Relaxed structures from a DFT study of TiCl4 adsorbed on TiN(111), with a full layer of O in the places of the next N, and H on one O in three

They can include metastable forms and reference structures, such as a clean host or a free molecule. Learned potentials proposed many of the starting structures, and made any amorphous part.

A slab (Cl4H4N36O24Ti49), relaxed in r2SCAN+rVV10 with the first 48 atoms held:
117
Lattice="10.3475 0 0 -5.1737 8.9612 0 0 0 31" pbc="T T F"
O 1.725 0 5
O 6.898 0 5
O -0.862 1.494 5
O 4.311 1.494 5
O 1.725 2.987 5
O 6.898 2.987 5
O -0.862 4.481 5
O 4.311 4.481 5
O -3.449 5.974 5
O 1.725 5.974 5
O -0.862 7.468 5
O 4.311 7.468 5
Ti 3.449 0 5.95
Ti 8.623 0 5.95
Ti 0.862 1.494 5.95
Ti 6.036 1.494 5.95
Ti -1.725 2.987 5.95
Ti 3.449 2.987 5.95
Ti 0.862 4.481 5.95
Ti 6.036 4.481 5.95
Ti -1.725 5.974 5.95
Ti 3.449 5.974 5.95
Ti -4.311 7.468 5.95
Ti 0.862 7.468 5.95
N 0 0 7.17
N 5.174 0 7.17
N 2.587 1.494 7.17
N 7.761 1.494 7.17
N 0 2.987 7.17
N 5.174 2.987 7.17
N -2.587 4.481 7.17
N 2.587 4.481 7.17
N 0 5.974 7.17
N 5.174 5.974 7.17
N -2.587 7.468 7.17
N 2.587 7.468 7.17
Ti 1.725 0 8.389
Ti 6.898 0 8.389
Ti -0.862 1.494 8.389
Ti 4.311 1.494 8.389
Ti 1.725 2.987 8.389
Ti 6.898 2.987 8.389
Ti -0.862 4.481 8.389
Ti 4.311 4.481 8.389
Ti -3.449 5.974 8.389
Ti 1.725 5.974 8.389
Ti -0.862 7.468 8.389
Ti 4.311 7.468 8.389
N 0.86 1.498 9.615
N 6.034 1.498 9.615
N -1.721 2.988 9.616
N 3.453 2.988 9.615
N 0.86 4.477 9.613
N 6.034 4.477 9.614
N -1.726 5.978 9.616
N 3.448 5.978 9.616
N -4.307 7.468 9.615
N 0.866 7.468 9.616
N -1.727 8.957 9.613
N 3.447 8.958 9.613
Ti 5.173 0 10.836
Ti 2.586 1.493 10.834
Ti 7.758 1.492 10.836
Ti 2.586 4.48 10.836
Ti 7.76 4.48 10.839
Ti 0 5.973 10.837
Ti 5.174 5.975 10.837
Ti 5.173 8.96 10.835
Ti 0.001 2.989 10.855
Ti 5.174 2.99 10.855
Ti -2.586 7.47 10.855
Ti 2.588 7.47 10.853
N -0.859 1.502 12.066
N 4.317 1.502 12.066
N 1.711 2.988 12.067
N 6.886 2.987 12.071
N -0.857 4.471 12.071
N 4.318 4.471 12.068
N -3.445 5.982 12.07
N 1.728 5.982 12.068
N -0.875 7.467 12.068
N 4.299 7.468 12.069
N -3.444 8.95 12.067
N 1.731 8.951 12.069
Ti 0.902 1.43 13.248
Ti 3.372 2.986 13.249
Ti 3.486 0.068 13.256
Ti 8.666 0.07 13.26
Ti 6.076 1.429 13.257
Ti 8.547 2.989 13.257
Ti 0.9 4.549 13.264
Ti 6.074 4.548 13.266
Ti -1.687 5.909 13.258
Ti 3.487 5.905 13.252
Ti 0.782 7.472 13.252
Ti 5.959 7.467 13.256
O 2.584 1.49 14.274
O 7.761 1.488 14.264
O 2.583 4.478 14.26
O 7.758 4.478 14.263
O -0.001 5.974 14.264
O 5.168 5.971 14.264
O -0.003 8.96 14.261
O 5.172 8.958 14.26
O 0 2.985 14.369
O 5.17 2.982 14.371
O -2.591 7.467 14.369
O 2.585 7.465 14.384
H 0.042 2.897 15.336
H 5.074 2.976 15.338
H -2.55 7.546 15.337
H 2.582 7.46 15.348
Cl 0.431 1.716 17.233
Cl 3.784 3.209 17.227
Cl -1.775 8.519 17.244
Ti 2.538 1.497 17.88
Cl 2.533 1.509 20.058

A slab (Cl4H4N36O24Ti49), relaxed in r2SCAN+rVV10 with the first 48 atoms held:
117
Lattice="10.3475 0 0 -5.1737 8.9612 0 0 0 31" pbc="T T F"
O 1.725 0 5
O 6.898 0 5
O -0.862 1.494 5
O 4.311 1.494 5
O 1.725 2.987 5
O 6.898 2.987 5
O -0.862 4.481 5
O 4.311 4.481 5
O -3.449 5.974 5
O 1.725 5.974 5
O -0.862 7.468 5
O 4.311 7.468 5
Ti 3.449 0 5.95
Ti 8.623 0 5.95
Ti 0.862 1.494 5.95
Ti 6.036 1.494 5.95
Ti -1.725 2.987 5.95
Ti 3.449 2.987 5.95
Ti 0.862 4.481 5.95
Ti 6.036 4.481 5.95
Ti -1.725 5.974 5.95
Ti 3.449 5.974 5.95
Ti -4.311 7.468 5.95
Ti 0.862 7.468 5.95
N 0 0 7.17
N 5.174 0 7.17
N 2.587 1.494 7.17
N 7.761 1.494 7.17
N 0 2.987 7.17
N 5.174 2.987 7.17
N -2.587 4.481 7.17
N 2.587 4.481 7.17
N 0 5.974 7.17
N 5.174 5.974 7.17
N -2.587 7.468 7.17
N 2.587 7.468 7.17
Ti 1.725 0 8.389
Ti 6.898 0 8.389
Ti -0.862 1.494 8.389
Ti 4.311 1.494 8.389
Ti 1.725 2.987 8.389
Ti 6.898 2.987 8.389
Ti -0.862 4.481 8.389
Ti 4.311 4.481 8.389
Ti -3.449 5.974 8.389
Ti 1.725 5.974 8.389
Ti -0.862 7.468 8.389
Ti 4.311 7.468 8.389
N 0.861 1.498 9.615
N 6.035 1.498 9.615
N -1.721 2.988 9.616
N 3.454 2.988 9.615
N 0.86 4.477 9.613
N 6.035 4.477 9.614
N -1.726 5.978 9.616
N 3.448 5.978 9.615
N -4.307 7.468 9.615
N 0.866 7.468 9.615
N -1.727 8.957 9.613
N 3.447 8.958 9.613
Ti -0.001 0 10.836
Ti 2.586 1.493 10.834
Ti 7.76 1.493 10.837
Ti -2.587 4.48 10.839
Ti 2.587 4.48 10.835
Ti 0 5.973 10.837
Ti 5.174 5.974 10.837
Ti -0.001 8.96 10.835
Ti 0.001 2.989 10.855
Ti 5.175 2.99 10.854
Ti -2.585 7.47 10.855
Ti 2.588 7.47 10.853
N -0.858 1.503 12.068
N 4.316 1.502 12.065
N 1.713 2.987 12.066
N 6.887 2.989 12.071
N -0.857 4.471 12.071
N 4.32 4.471 12.069
N -3.444 5.981 12.07
N 1.73 5.983 12.067
N -0.875 7.467 12.069
N 4.298 7.468 12.068
N -3.443 8.951 12.066
N 1.732 8.95 12.068
Ti 3.488 0.068 13.258
Ti 8.666 0.07 13.26
Ti 0.902 1.429 13.251
Ti 6.075 1.43 13.251
Ti 3.374 2.988 13.251
Ti 8.547 2.987 13.261
Ti 0.901 4.548 13.259
Ti 6.075 4.55 13.269
Ti -1.684 5.909 13.261
Ti 3.488 5.906 13.252
Ti 0.783 7.471 13.252
Ti 5.961 7.469 13.251
O 2.586 1.491 14.275
O 7.757 1.488 14.264
O 2.586 4.477 14.26
O 7.759 4.478 14.266
O 0.003 5.971 14.264
O 5.171 5.975 14.264
O -0.003 8.959 14.26
O 5.173 8.96 14.261
O 0.002 2.983 14.371
O 5.169 2.984 14.369
O -2.587 7.469 14.37
O 2.585 7.465 14.384
H 5.12 2.897 15.336
H 0.095 2.977 15.338
H -2.633 7.55 15.337
H 2.582 7.46 15.348
Cl 4.719 1.747 17.246
Cl 1.333 3.19 17.248
Cl -3.398 8.508 17.253
Ti 2.612 1.498 17.887
Cl 2.62 1.499 20.065

A slab (Cl4H4N36O24Ti49), relaxed in rev-vdW-DF2 with the first 48 atoms held:
117
Lattice="10.362 0 0 -5.181 8.9737 0 0 0 31.0434" pbc="T T F"
O 1.727 0 5.007
O 6.908 0 5.007
O -0.863 1.496 5.007
O 4.317 1.496 5.007
O 1.727 2.991 5.007
O 6.908 2.991 5.007
O -0.863 4.487 5.007
O 4.317 4.487 5.007
O -3.454 5.982 5.007
O 1.727 5.982 5.007
O -0.863 7.479 5.007
O 4.317 7.479 5.007
Ti 3.454 0 5.958
Ti 8.635 0 5.958
Ti 0.863 1.496 5.958
Ti 6.045 1.496 5.958
Ti -1.727 2.991 5.958
Ti 3.454 2.991 5.958
Ti 0.863 4.487 5.958
Ti 6.045 4.487 5.958
Ti -1.727 5.982 5.958
Ti 3.454 5.982 5.958
Ti -4.317 7.479 5.958
Ti 0.863 7.479 5.958
N 0 0 7.18
N 5.181 0 7.18
N 2.591 1.496 7.18
N 7.772 1.496 7.18
N 0 2.991 7.18
N 5.181 2.991 7.18
N -2.591 4.487 7.18
N 2.591 4.487 7.18
N 0 5.982 7.18
N 5.181 5.982 7.18
N -2.591 7.479 7.18
N 2.591 7.479 7.18
Ti 1.727 0 8.401
Ti 6.908 0 8.401
Ti -0.863 1.496 8.401
Ti 4.317 1.496 8.401
Ti 1.727 2.991 8.401
Ti 6.908 2.991 8.401
Ti -0.863 4.487 8.401
Ti 4.317 4.487 8.401
Ti -3.454 5.982 8.401
Ti 1.727 5.982 8.401
Ti -0.863 7.479 8.401
Ti 4.317 7.479 8.401
N 0.861 1.496 9.63
N 6.042 1.503 9.628
N -1.724 2.995 9.628
N 3.458 2.99 9.627
N 0.866 4.484 9.628
N 6.041 4.486 9.628
N -1.727 5.987 9.627
N 3.455 5.987 9.631
N -4.314 7.476 9.63
N 0.87 7.479 9.627
N -1.73 8.968 9.627
N 3.451 8.972 9.625
Ti 5.181 0.001 10.846
Ti 2.593 1.497 10.843
Ti 7.774 1.494 10.843
Ti -0.001 5.982 10.844
Ti 5.182 5.982 10.85
Ti 0.002 2.993 10.857
Ti 5.179 3.002 10.876
Ti -2.595 4.496 10.856
Ti 2.604 4.487 10.86
Ti -2.595 7.474 10.874
Ti 2.598 7.478 10.873
Ti 5.177 8.963 10.856
N -0.858 1.507 12.078
N 4.32 1.503 12.082
N 1.716 2.989 12.081
N 6.898 2.991 12.075
N -0.855 4.476 12.08
N 4.322 4.48 12.086
N -3.453 5.991 12.083
N 1.73 5.992 12.077
N -0.872 7.478 12.082
N 4.309 7.476 12.083
N -3.448 8.963 12.076
N 1.733 8.964 12.08
Ti 6.077 4.519 13.249
Ti 3.493 0.059 13.286
Ti 8.668 0.065 13.269
Ti 0.897 1.426 13.271
Ti 6.077 1.434 13.273
Ti 3.383 2.983 13.283
Ti 8.555 2.999 13.275
Ti 0.905 4.553 13.276
Ti -1.69 5.923 13.273
Ti 3.464 5.936 13.252
Ti 0.796 7.481 13.285
Ti 6 7.495 13.255
O 0.001 0.001 14.264
O 2.584 1.489 14.28
O 7.772 1.496 14.275
O -2.583 4.49 14.264
O 2.583 4.475 14.256
O -0.002 5.977 14.277
O 0 8.971 14.28
O -0.002 2.988 14.407
O 5.181 2.974 14.378
O -2.585 7.479 14.376
O 2.581 7.48 14.379
O 5.168 5.97 14.547
H -0.006 2.982 15.384
H 5.338 3.074 15.365
H -2.676 7.423 15.376
H 2.748 7.553 15.366
Ti 5.127 5.936 16.458
Cl 6.272 3.965 16.951
Cl 4.005 7.917 16.95
Cl 3.271 4.869 17.134
Cl -3.33 7.026 17.224

A slab (Cl4H4N36O24Ti49), relaxed in vdW-DF2 with the first 48 atoms held:
117
Lattice="10.6041 0 0 -5.3021 9.1834 0 0 0 31.7688" pbc="T T F"
O 1.768 0 5.124
O 7.069 0 5.124
O -0.883 1.531 5.124
O 4.418 1.531 5.124
O 1.768 3.061 5.124
O 7.069 3.061 5.124
O -0.883 4.592 5.124
O 4.418 4.592 5.124
O -3.535 6.122 5.124
O 1.768 6.122 5.124
O -0.883 7.653 5.124
O 4.418 7.653 5.124
Ti 3.534 0 6.098
Ti 8.837 0 6.098
Ti 0.883 1.531 6.098
Ti 6.186 1.531 6.098
Ti -1.768 3.061 6.098
Ti 3.534 3.061 6.098
Ti 0.883 4.592 6.098
Ti 6.186 4.592 6.098
Ti -1.768 6.122 6.098
Ti 3.534 6.122 6.098
Ti -4.418 7.653 6.098
Ti 0.883 7.653 6.098
N 0 0 7.348
N 5.302 0 7.348
N 2.651 1.531 7.348
N 7.953 1.531 7.348
N 0 3.061 7.348
N 5.302 3.061 7.348
N -2.651 4.592 7.348
N 2.651 4.592 7.348
N 0 6.122 7.348
N 5.302 6.122 7.348
N -2.651 7.653 7.348
N 2.651 7.653 7.348
Ti 1.768 0 8.597
Ti 7.069 0 8.597
Ti -0.883 1.531 8.597
Ti 4.418 1.531 8.597
Ti 1.768 3.061 8.597
Ti 7.069 3.061 8.597
Ti -0.883 4.592 8.597
Ti 4.418 4.592 8.597
Ti -3.535 6.122 8.597
Ti 1.768 6.122 8.597
Ti -0.883 7.653 8.597
Ti 4.418 7.653 8.597
N 3.532 9.181 9.849
N 0.881 1.532 9.855
N 6.184 1.539 9.852
N -1.764 3.066 9.852
N 3.54 3.061 9.851
N 0.886 4.588 9.853
N 6.182 4.591 9.853
N -1.767 6.128 9.851
N 3.536 6.128 9.855
N -4.414 7.65 9.854
N 0.892 7.654 9.851
N -1.771 9.177 9.851
Ti 5.303 0.001 11.09
Ti 2.655 1.535 11.085
Ti 7.958 1.528 11.086
Ti 0.002 3.064 11.114
Ti 5.302 3.075 11.139
Ti -2.657 4.603 11.108
Ti 2.667 4.593 11.111
Ti -0.004 6.123 11.087
Ti 5.303 6.123 11.093
Ti -2.657 7.65 11.136
Ti 2.66 7.652 11.136
Ti 5.299 9.169 11.106
N -0.88 1.542 12.361
N 4.42 1.539 12.362
N 1.758 3.058 12.364
N 7.061 3.062 12.359
N -0.874 4.583 12.363
N 4.426 4.589 12.372
N -3.538 6.131 12.369
N 1.771 6.131 12.361
N 4.412 7.647 12.37
N -0.892 7.653 12.362
N -3.529 9.174 12.359
N 1.773 9.176 12.36
Ti 3.581 0.07 13.596
Ti 8.877 0.08 13.587
Ti 0.922 1.448 13.587
Ti 6.224 1.46 13.583
Ti 3.448 3.053 13.6
Ti 8.743 3.074 13.593
Ti 6.218 4.639 13.569
Ti 0.935 4.67 13.592
Ti -1.72 6.053 13.589
Ti 3.559 6.071 13.57
Ti 0.803 7.657 13.596
Ti 6.129 7.663 13.573
O -0.002 0.005 14.573
O 2.646 1.524 14.589
O 7.954 1.533 14.584
O -2.638 4.599 14.573
O 2.644 4.578 14.566
O 0.001 6.12 14.586
O 0 9.182 14.587
O 5.299 3.039 14.694
O -0.002 3.059 14.723
O -2.638 7.657 14.691
O 2.634 7.66 14.693
O 5.293 6.114 14.887
H -0.005 3.054 15.697
H 5.422 3.104 15.675
H -2.702 7.621 15.681
H 2.752 7.725 15.675
Ti 5.26 6.092 16.853
Cl 6.438 4.099 17.341
Cl 4.113 8.103 17.341
Cl 3.369 4.992 17.524
Cl -3.414 7.212 17.625
